Relaxed point defects in NbCuAg2Te4 (P-42m)

Each is one defect in a periodic cell, named by the atoms that it adds and removes. Nearby atoms may have rearranged, and its site needn't be the most stable one. Unless it was free, the lattice is the bulk crystal's, which may come from another functional.

One Cu vacancy (Ag16Cu7Nb8Te32), relaxed in r2SCAN+rVV10:
63
Lattice="-12.5883 0 0 0 -12.5883 0 18.8825 18.8825 11.9489" pbc="T T T"
Ag -9.466 -12.546 0.013
Ag -12.546 -9.466 0.013
Ag -6.283 -9.444 0.006
Ag -9.444 -6.283 0.006
Nb -6.294 -6.294 0.002
Ag -3.144 -6.305 0.006
Ag -6.305 -3.144 0.006
Ag -0.043 -3.122 0.013
Ag -3.122 -0.043 0.013
Te -7.818 -7.818 1.607
Te -1.507 -7.83 1.602
Te -4.77 -4.77 1.607
Te 1.507 -4.758 1.602
Te -7.83 -1.507 1.602
Te -4.758 1.507 1.602
Te -1.447 -1.447 1.659
Te 1.447 1.447 1.659
Cu -6.294 -6.294 2.987
Cu 0 -6.294 2.987
Cu -6.294 0 2.987
Te 1.447 -1.447 4.316
Te -1.447 1.447 4.316
Te -1.507 -4.758 4.372
Te 4.77 -4.77 4.367
Te -4.758 -1.507 4.372
Te 4.758 1.507 4.372
Te -4.77 4.77 4.367
Te 1.507 4.758 4.372
Ag 0.043 -3.122 5.961
Ag 6.305 -3.144 5.968
Ag -3.122 0.043 5.961
Nb 0 0 5.986
Ag 3.122 -0.043 5.961
Nb 6.294 0 5.977
Ag -0.043 3.122 5.961
Ag 6.283 3.144 5.968
Ag -3.144 6.305 5.968
Nb 0 6.294 5.977
Ag 3.144 6.283 5.968
Nb 6.294 6.294 5.972
Te 1.535 1.535 7.587
Te 7.814 1.527 7.58
Te 4.774 4.774 7.583
Te 11.061 4.774 7.58
Te 1.527 7.814 7.58
Te 7.814 7.814 7.583
Te 4.774 11.061 7.58
Te 11.054 11.054 7.587
Cu 6.294 6.294 8.968
Cu 12.588 6.294 8.962
Cu 6.294 12.588 8.962
Cu 12.588 12.588 8.955
Te 7.829 4.759 10.337
Te 14.108 4.767 10.343
Te 4.759 7.829 10.337
Te 11.068 7.821 10.343
Te 7.821 11.068 10.343
Te 14.108 11.068 10.34
Te 4.767 14.108 10.343
Te 11.068 14.108 10.34
Nb 6.294 6.294 11.938
Nb 12.588 6.294 11.946
Nb 6.294 12.588 11.946
